Relaxed crystal structures

Sc3Zr3CoSb2 (P-62m), relaxed in PBEsol:
{"group": "P-62m", "cell": {"a": 7.723, "c": 3.632}, "sites": [["Zr", "3g", 0.2383, 0, 0.5], ["Sc", "3f", 0.6023, 0, 0], ["Co", "1a", 0, 0, 0], ["Sb", "2d", "1/3", "2/3", 0.5]]}

Sc3Zr3NiSb2 (P-62m), relaxed in PBEsol:
{"group": "P-62m", "cell": {"a": 7.707, "c": 3.668}, "sites": [["Zr", "3g", 0.2403, 0, 0.5], ["Sc", "3f", 0.6009, 0, 0], ["Ni", "1a", 0, 0, 0], ["Sb", "2d", "1/3", "2/3", 0.5]]}

Y3Zr3CoSb2 (P-62m), relaxed in PBEsol:
{"group": "P-62m", "cell": {"a": 7.849, "c": 3.926}, "sites": [["Zr", "3g", 0.2263, 0, 0.5], ["Y", "3f", 0.599, 0, 0], ["Co", "1a", 0, 0, 0], ["Sb", "2d", "1/3", "2/3", 0.5]]}

Sc3Zr3IrSb2 (P-62m), relaxed in PBEsol:
{"group": "P-62m", "cell": {"a": 7.785, "c": 3.694}, "sites": [["Zr", "3g", 0.2482, 0, 0.5], ["Sc", "3f", 0.6022, 0, 0], ["Ir", "1a", 0, 0, 0], ["Sb", "2d", "1/3", "2/3", 0.5]]}

Sc3Zr3OsSb2 (P-62m), relaxed in PBEsol:
{"group": "P-62m", "cell": {"a": 7.781, "c": 3.702}, "sites": [["Zr", "3g", 0.2473, 0, 0.5], ["Sc", "3f", 0.6046, 0, 0], ["Os", "1a", 0, 0, 0], ["Sb", "2d", "1/3", "2/3", 0.5]]}
